Relaxed surfaces of Mn2SiO4 (I-42d)

Miller indices refer to the conventional cell with roughly a = 7.2 Å, c = 6.7 Å. A slab's termination, or an adsorbate's site, needn't be the most stable one. Unless it was free, the lattice is the bulk crystal's, which may come from another functional.

A (110) slab (8 Mn, 16 O and 4 Si atoms), relaxed in r2SCAN+U:
28
Lattice="6.0873 0 0 -2.4621 5.5672 0 0 0 23.8674" pbc="T T F"
O -1.691 3.9 7.162
O -0.293 1.629 7.429
Mn 3.269 5.279 7.838
Si 4.829 2.734 8.15
Mn 1.462 2.092 8.684
O 3.475 2.185 8.956
O -0.208 3.143 9.39
O 1.157 0.311 9.665
O 2.301 5.206 9.712
Mn 0.379 4.856 10.316
Si 3.562 5.516 10.701
Mn 4.107 2.293 10.991
O 3.978 4.233 11.61
O -0.375 1.171 11.746
O 2.668 1.171 12.12
O 0.935 4.233 12.256
Mn 1.064 2.293 12.875
Si 0.519 5.516 13.165
Mn 3.423 4.856 13.55
O 4.201 0.31 14.201
O -0.743 5.206 14.154
O 2.836 3.143 14.476
O 0.432 2.185 14.91
Mn 4.506 2.092 15.182
Si 1.786 2.734 15.717
Mn 0.226 5.278 16.028
O 2.751 1.629 16.437
O 1.353 3.899 16.705

A (101) slab (24 Mn, 48 O and 12 Si atoms), relaxed in r2SCAN+U:
84
Lattice="7.2141 0 0 0 9.8071 0 0 0 28.9409" pbc="T T F"
Mn 1.479 7.12 7.538
O 2.322 8.817 8.086
Mn 1.912 1.174 8.304
O 1.436 3.527 8.31
O 5.892 3.97 8.401
Mn 5.281 5.84 8.405
O 5.041 8.257 8.366
O 3.22 6.434 8.514
O 7.144 1.506 8.59
O 0.032 6.503 8.599
O 3.846 1.338 8.763
Si 7.174 3.135 8.896
Si 3.552 8.063 8.903
Mn 5.807 0.151 9.287
Mn 2.286 4.79 9.642
Si 7.191 6.899 10.204
Si 3.731 1.887 10.281
O 7.166 8.506 10.437
O 0.054 3.419 10.544
O 3.661 3.516 10.486
O 3.434 8.329 10.506
O 5.747 6.26 10.697
O 2.272 1.33 10.849
O 1.285 6.193 10.871
O 5.059 1.276 11
Mn 5.491 4.197 11.161
Mn 1.707 9.206 11.241
Mn 4.808 7.713 11.943
Mn 1.245 2.696 12.027
Mn 1.82 6.076 12.853
Mn 5.458 1.131 12.971
O 2.265 4.092 13.193
O 4.999 4.074 13.151
O 1.345 8.949 13.235
O 5.843 8.935 13.253
O 3.613 6.918 13.438
O 0.073 1.918 13.528
O 3.611 1.85 13.6
O 7.209 6.707 13.595
Si 3.64 3.467 13.828
Si 7.207 8.313 13.907
Mn 2.355 0.466 14.466
Mn 5.962 5.329 14.475
Si 3.6 7.288 15.034
Si 0.033 2.327 15.113
O 0.004 3.944 15.341
O 3.602 8.894 15.345
O 3.68 3.877 15.413
O 0.006 8.683 15.503
O 5.872 1.702 15.748
O 2.235 6.666 15.688
O 4.952 6.652 15.706
O 1.392 1.72 15.79
Mn 1.851 4.663 15.97
Mn 5.427 9.525 16.088
Mn 4.852 3.098 16.914
Mn 1.2 7.888 16.998
Mn 5.314 6.396 17.7
Mn 1.884 1.597 17.779
O 1.452 4.518 17.941
O 5.879 4.464 18.092
O 4.892 9.408 18.07
O 2.14 9.341 18.244
O 3.661 2.376 18.397
O 7.041 7.273 18.435
O 0.054 2.278 18.455
O 3.559 7.095 18.504
Si 0.124 3.908 18.66
Si 3.584 8.702 18.737
Mn 5.893 1.004 19.299
Mn 2.2 5.644 19.654
Si 3.567 2.659 20.045
Si 7.159 7.538 20.038
O 0.239 4.456 20.178
O 3.639 9.098 20.342
O 3.537 4.288 20.351
O 6.827 9.167 20.427
O 2.285 1.825 20.54
Mn 1.674 9.762 20.535
O 5.043 2.267 20.63
Mn 5.519 4.62 20.637
O 1.434 7.344 20.575
O 5.929 6.784 20.855
Mn 5.086 8.482 21.403

A (001) slab (16 Mn, 32 O and 8 Si atoms), relaxed in r2SCAN+U:
56
Lattice="7.2141 0 0 0 7.2141 0 0 0 27.7167" pbc="T T F"
O 3.609 4.916 7.068
O 3.218 1.993 7.349
Mn 3.535 6.944 7.274
Si 3.529 3.527 7.911
O 4.967 3.498 8.788
O 4.956 7.111 8.853
Mn 1.638 1.728 8.951
O 2.255 3.639 8.989
O 2.358 7.001 9.083
Mn 5.719 5.261 9.273
Si 3.741 7.147 9.953
Mn 5.536 2.326 10.348
O 0.158 1.363 10.382
Mn 1.882 4.984 10.41
O 7.204 5.862 10.502
O 3.734 1.35 10.74
O 3.866 5.761 10.808
Si 0.097 0.043 11.357
O 5.937 3.563 12
O 1.486 3.712 12.071
Mn 2.432 1.878 12.224
O 1.485 7.212 12.236
O 5.973 0.112 12.296
Mn 5.086 5.438 12.433
Si 0.085 3.619 12.902
O 0.14 2.266 13.817
O 7.198 4.99 13.81
Mn 1.892 5.901 13.809
Mn 5.499 1.313 13.908
O 3.591 2.224 13.907
O 3.747 4.948 13.9
Si 3.692 3.596 14.815
Mn 1.479 1.776 15.283
O 2.365 7.103 15.421
O 5.092 0.002 15.481
Mn 6.039 5.336 15.492
O 5.094 3.502 15.646
O 2.33 3.651 15.717
Si 3.704 7.171 16.36
O 0.259 1.453 16.908
O 0.127 5.864 16.977
O 3.597 1.353 17.215
Mn 5.489 2.23 17.307
O 3.765 5.852 17.335
Mn 1.929 4.888 17.369
Si 0.134 0.068 17.764
Mn 2.112 1.953 18.444
O 5.965 0.213 18.634
O 5.862 3.575 18.728
Mn 5.245 5.486 18.766
O 1.349 0.103 18.864
O 1.359 3.716 18.929
Si 7.136 3.687 19.806
Mn 7.142 0.27 20.443
O 6.825 5.221 20.368
O 0.002 2.298 20.649
